Relaxed surfaces of Zr2TiC2 (C2/m)

Miller indices refer to the conventional cell with roughly a = 10.4 Å, b = 4.7 Å, c = 6.5 Å, beta = 112.5°. A slab's termination, or an adsorbate's site, needn't be the most stable one. Unless it was free, the lattice is the bulk crystal's, which may come from another functional.

A (010) slab (20 C, 10 Ti and 20 Zr atoms), relaxed in r2SCAN:
50
Lattice="6.4455 0 0 -2.4234 9.6081 0 0 0 24.4032" pbc="T T F"
C 0.122 1.636 7.488
C 0.323 4.827 7.509
C 3.7 4.781 7.509
C 3.9 7.972 7.488
Zr 4.915 0.152 7.608
Zr 1.895 3.201 7.605
Ti 5.295 3.381 7.588
Ti -1.273 6.227 7.588
Zr 2.127 6.408 7.605
Zr -0.893 9.456 7.608
C 4.773 0.05 9.846
Ti 3.19 1.452 9.789
C 1.894 3.16 9.82
C 2.128 6.448 9.82
Ti 0.832 8.156 9.789
C -0.751 9.558 9.846
Zr 0.098 1.626 9.875
Zr 3.58 4.645 9.878
Zr 0.442 4.963 9.878
Zr 3.924 7.982 9.875
Zr 4.882 0.151 12.202
C 0.095 1.649 12.202
Zr 1.899 3.183 12.202
Ti 5.244 3.342 12.202
C 3.697 4.754 12.202
C 0.325 4.854 12.202
Ti -1.222 6.266 12.202
Zr 2.123 6.425 12.202
C 3.927 7.959 12.202
Zr -0.86 9.457 12.202
Zr 0.098 1.626 14.528
Zr 3.58 4.645 14.525
Zr 0.442 4.963 14.525
Zr 3.924 7.982 14.528
C 4.773 0.05 14.557
Ti 3.19 1.452 14.615
C 1.894 3.16 14.584
C 2.128 6.448 14.584
Ti 0.832 8.156 14.615
C -0.751 9.558 14.557
Zr 4.915 0.152 16.795
Zr 1.895 3.201 16.798
Ti 5.295 3.381 16.816
Ti -1.273 6.227 16.816
Zr 2.127 6.408 16.798
Zr -0.893 9.456 16.795
C 0.122 1.636 16.915
C 0.323 4.827 16.894
C 3.7 4.781 16.894
C 3.9 7.972 16.915

A (001) slab (12 C, 6 Ti and 12 Zr atoms), relaxed in r2SCAN:
30
Lattice="4.7016 0 0 -2.3508 5.208 0 0 0 31.6853" pbc="T T F"
Ti 2.351 2.483 7.639
C 2.351 0.679 8.327
Zr 0 0.571 8.46
C 2.351 3.67 9.27
Zr 0 3.705 9.401
C 0 1.569 10.438
Zr 2.351 1.559 10.504
Zr 2.351 4.766 11.403
C 0 4.611 11.476
Ti 0 2.64 12.295
Ti 2.351 0.097 13.455
Zr 2.351 3.171 14.343
C 0 3.338 14.271
Zr 0 1.183 15.319
C 2.351 1.158 15.303
Zr 0 4.255 16.366
C 2.351 4.28 16.382
Zr 2.351 2.267 17.342
C 0 2.1 17.414
Ti 0 0.133 18.23
Ti 0 2.798 19.39
C 0 0.827 20.209
Zr 2.351 0.672 20.283
C 0 3.869 21.247
Zr 2.351 3.879 21.182
Zr 0 1.733 22.284
C 2.351 1.768 22.415
Zr 0 4.867 23.225
C 2.351 4.759 23.358
Ti 2.351 2.955 24.047

A (20-1) slab (12 C, 6 Ti and 12 Zr atoms), relaxed in r2SCAN:
30
Lattice="4.7016 0 0 2.3508 6.5378 0 0 0 27.1468" pbc="T T F"
Zr 4.702 1.064 7.511
C 2.351 5.412 7.586
C 2.351 1.172 7.66
Zr 4.702 5.45 7.771
Ti 2.351 3.283 7.946
Ti 2.351 1.116 9.835
C 2.351 3.197 10.004
C 4.702 5.527 9.979
Zr 4.702 3.208 10.148
Zr 2.351 5.514 10.06
Zr 4.702 5.539 12.234
C 4.702 3.225 12.399
Zr 2.351 3.266 12.385
C 2.351 5.544 12.421
Ti 4.702 1.107 12.603
Ti 2.351 5.47 14.544
C 4.702 1.034 14.725
C 2.351 3.352 14.748
Zr 4.702 3.311 14.762
Zr 2.351 1.038 14.913
Zr 2.351 3.369 16.999
Zr 4.702 1.064 17.087
C 4.702 3.381 17.142
C 2.351 1.051 17.168
Ti 4.702 5.462 17.312
Ti 4.702 3.295 19.201
Zr 2.351 1.128 19.375
C 4.702 5.406 19.487
C 4.702 1.166 19.561
Zr 2.351 5.514 19.636

A (101) slab (20 C, 10 Ti and 20 Zr atoms), relaxed in r2SCAN:
50
Lattice="4.7016 0 0 0 14.2086 0 0 0 23.8833" pbc="T T F"
C 2.351 1.253 7.485
Zr 0 1.002 7.556
C 0 8.245 7.63
C 0 12.999 7.565
Ti 2.351 3.258 7.662
Ti 0 6.215 7.677
C 2.351 10.646 7.673
Zr 2.351 12.961 7.655
Zr 2.351 8.491 7.762
Zr 0 10.682 7.805
C 0 5.971 9.649
Zr 0 3.537 9.726
C 2.351 3.513 9.659
Zr 2.351 5.776 9.689
Zr 2.351 1.145 9.835
C 0 1.181 9.8
Ti 0 8.136 9.782
Ti 2.351 10.82 9.831
C 2.351 12.978 9.867
Zr 0 13.156 9.91
Ti 0 1.377 11.921
C 0 8.266 11.892
Zr 2.351 8.276 11.921
Zr 0 10.498 11.877
C 2.351 10.679 11.895
C 0 3.511 11.988
Zr 2.351 3.692 12.006
Zr 0 5.914 11.962
C 2.351 5.925 11.991
Ti 2.351 12.813 11.963
Zr 2.351 1.035 13.973
C 0 1.212 14.016
Zr 0 13.045 14.048
Ti 0 3.37 14.053
Ti 2.351 6.054 14.101
C 2.351 13.01 14.084
C 2.351 8.219 14.234
Zr 0 8.414 14.195
C 0 10.677 14.224
Zr 2.351 10.653 14.157
Zr 2.351 3.509 16.079
Zr 0 5.7 16.122
Zr 0 1.23 16.228
C 0 3.544 16.21
Ti 2.351 7.975 16.206
Ti 0 10.932 16.222
C 2.351 1.191 16.318
C 2.351 5.946 16.253
Zr 2.351 13.188 16.328
C 0 12.937 16.398
